Relaxed point defects in TeZr3O8 (Pca21)

Each is one defect in a periodic cell, named by the atoms that it adds and removes. Nearby atoms may have rearranged, and its site needn't be the most stable one. Unless it was free, the lattice is the bulk crystal's, which may come from another functional.

One Zr vacancy (O128Te16Zr47), relaxed in r2SCAN:
191
Lattice="0 0 10.7576 -10.4163 0 -16.1364 0 -21.5943 0" pbc="T T T"
Zr -10.175 -17.616 -15.714
Zr -10.283 -6.211 -15.6
Zr -10.244 -1.136 -14.729
O -9.315 -16.39 -14.187
O -9.717 -7.234 -13.713
O -9.164 -21.344 -13.41
O -9.556 -13.598 -13.244
O -9.527 -2.228 -13.025
O -9.542 -9.522 -12.224
O -9.523 -18.712 -12.041
Zr -8.064 -1.134 -12.038
O -9.188 -4.861 -11.679
O -9.132 -16.206 -11.586
Te -7.922 -9.063 -11.297
Te -10.388 -12.531 -11.228
O -8.604 -7.248 -11.01
O -9.147 -21.326 -10.72
Zr -10.208 -17.648 -10.338
Zr -7.715 -15.332 -10.283
Zr -7.649 -3.944 -10.283
O -8.78 -2.223 -10.334
O -8.764 -13.547 -10.208
Zr -10.284 -6.225 -10.213
O -8.873 -9.625 -9.58
O -6.156 -2.871 -9.352
Zr -10.248 -1.129 -9.352
Zr -7.643 -20.443 -9.343
O -8.758 -18.684 -9.345
O -6.552 -16.637 -9.048
O -9.12 -4.873 -8.99
O -9.162 -16.187 -8.907
O -6.583 -5.326 -8.836
Te -7.653 -12.403 -8.637
O -7.001 -14.211 -8.47
O -9.688 -7.272 -8.315
O -9.16 -21.337 -8.038
O -6.56 -0.258 -8.03
O -6.905 -19.36 -7.671
Zr -8.026 -17.603 -7.593
Zr -5.45 -3.941 -7.6
O -9.527 -2.226 -7.65
Zr -5.466 -15.335 -7.48
O -7.088 -7.994 -7.472
Zr -8.011 -6.237 -7.524
O -9.663 -13.484 -7.273
O -6.668 -11.814 -7.018
O -9.427 -9.664 -6.866
Zr -5.455 -20.441 -6.667
O -9.473 -18.786 -6.652
O -6.942 -2.879 -6.664
Zr -8.063 -1.139 -6.662
O -6.421 -16.826 -6.467
O -9.202 -16.348 -6.301
O -9.183 -4.872 -6.303
O -6.512 -5.331 -6.147
O -5.936 -14.222 -5.792
Te -5.318 -12.464 -5.805
Te -7.891 -9.069 -5.844
O -8.614 -7.264 -5.635
O -9.148 -21.355 -5.342
O -3.928 -21.336 -5.345
O -6.533 -0.27 -5.344
O -6.16 -19.379 -4.973
O -8.773 -12.74 -4.983
O -8.78 -2.236 -4.958
O -3.566 -2.226 -4.964
Zr -5.104 -17.594 -4.95
Zr -7.645 -3.946 -4.908
O -3.252 -13.538 -4.822
O -6.003 -7.978 -4.79
Zr -5.077 -6.221 -4.838
O -6.432 -12.03 -4.19
O -8.867 -9.581 -4.159
O -3.67 -9.615 -4.212
Zr -7.63 -20.462 -3.977
O -8.756 -18.757 -4
O -3.551 -18.689 -4.001
O -6.148 -2.882 -3.977
Zr -5.031 -1.137 -3.977
O -9.12 -4.856 -3.613
O -3.909 -4.866 -3.615
O -6.362 -16.974 -3.466
O -3.915 -16.192 -3.538
O -6.585 -5.328 -3.456
Te -2.516 -12.569 -3.271
Te -7.91 -12.846 -3.25
Te -5.21 -9.054 -3.183
O -7.096 -14.484 -3.097
O -4.491 -7.252 -2.944
O -3.958 -21.32 -2.659
O -6.553 -0.289 -2.651
O -6.968 -19.421 -2.253
O -1.706 -19.335 -2.3
Zr -2.878 -17.657 -2.271
Zr -8.041 -17.612 -2.313
Zr -5.483 -15.459 -2.282
O -4.312 -2.223 -2.272
O -4.396 -13.651 -2.224
Zr -8.031 -6.215 -2.152
Zr -2.813 -6.214 -2.151
Zr -5.451 -3.94 -2.218
O -7.115 -7.981 -2.123
O -1.869 -7.965 -2.107
O -7.578 -11.828 -1.782
O -1.43 -11.885 -1.527
O -4.205 -9.592 -1.522
Zr -5.476 -20.448 -1.298
O -4.356 -18.7 -1.302
O -6.941 -2.874 -1.28
O -1.728 -2.862 -1.281
Zr -2.853 -1.124 -1.286
O -1.437 -16.683 -0.975
O -6.62 -16.69 -0.913
O -3.98 -4.858 -0.926
O -3.977 -16.249 -0.819
O -6.516 -5.325 -0.769
O -1.307 -5.313 -0.77
Te -5.05 -12.678 -0.581
O -6.127 -14.255 -0.479
Te -2.658 -9.039 -0.499
O -3.395 -7.241 -0.261
O -0.841 -14.404 -0.205
O -3.935 -21.32 0.033
O -6.541 -0.246 0.044
O -1.334 -0.243 0.044
O -6.189 -19.348 0.409
O -0.982 -19.325 0.383
O -3.641 -13.57 0.415
O -3.573 -2.218 0.416
Zr -5.099 -17.631 0.451
Zr -2.564 -15.428 0.489
Zr -5.079 -6.22 0.534
Zr -2.442 -3.936 0.469
O -6.007 -7.979 0.573
O -0.817 -7.958 0.571
O -6.177 -11.943 1.017
O -0.839 -11.856 1.1
O -3.662 -9.587 1.166
Zr -2.422 -20.421 1.387
O -3.574 -18.678 1.383
O -0.955 -2.868 1.41
Zr -5.032 -1.127 1.405
O -1.388 -16.682 1.697
O -3.914 -4.86 1.762
O -4.021 -16.204 1.888
O -1.38 -5.317 1.919
Te -5.219 -9.046 2.171
Te -0.031 -9.041 2.186
O -1.899 -14.258 2.272
Te -2.712 -12.517 2.381
O -4.494 -7.248 2.432
O -3.949 -21.325 2.717
O -1.351 -0.235 2.723
O -1.696 -19.328 3.071
Zr -2.878 -17.643 3.133
Zr -0.225 -15.413 3.094
O -4.317 -2.221 3.107
Zr -2.817 -6.211 3.225
Zr -0.243 -3.943 3.163
O -4.241 -13.437 3.251
O -1.878 -7.964 3.274
O -4.197 -9.625 3.843
O -1.697 -11.985 3.898
Zr -0.24 -20.431 4.083
O -4.294 -18.735 4.082
O -1.729 -2.868 4.097
Zr -2.849 -1.128 4.09
O -1.357 -16.697 4.39
O -3.977 -4.861 4.453
O -3.865 -16.204 4.565
O -1.306 -5.325 4.612
O -0.737 -14.297 4.931
Te -2.669 -9.048 4.872
O -3.402 -7.254 5.117
O -1.328 -0.24 5.413
O -0.97 -19.336 5.77
Zr -2.415 -15.396 5.872
Zr -2.437 -3.941 5.85
O -0.805 -7.975 5.984
O -0.887 -12.001 6.533
Zr -2.436 -20.427 6.768
O -0.95 -2.87 6.787
O -1.263 -16.699 7.1
O -1.372 -5.323 7.302
Te -0.003 -9.064 7.58
O -1.756 -14.303 7.773
O -1.356 -0.241 8.103
Zr -0.239 -3.942 8.541
Zr -0.135 -15.421 8.622
Zr -0.245 -20.433 9.479
Te -0.145 -12.666 10.353
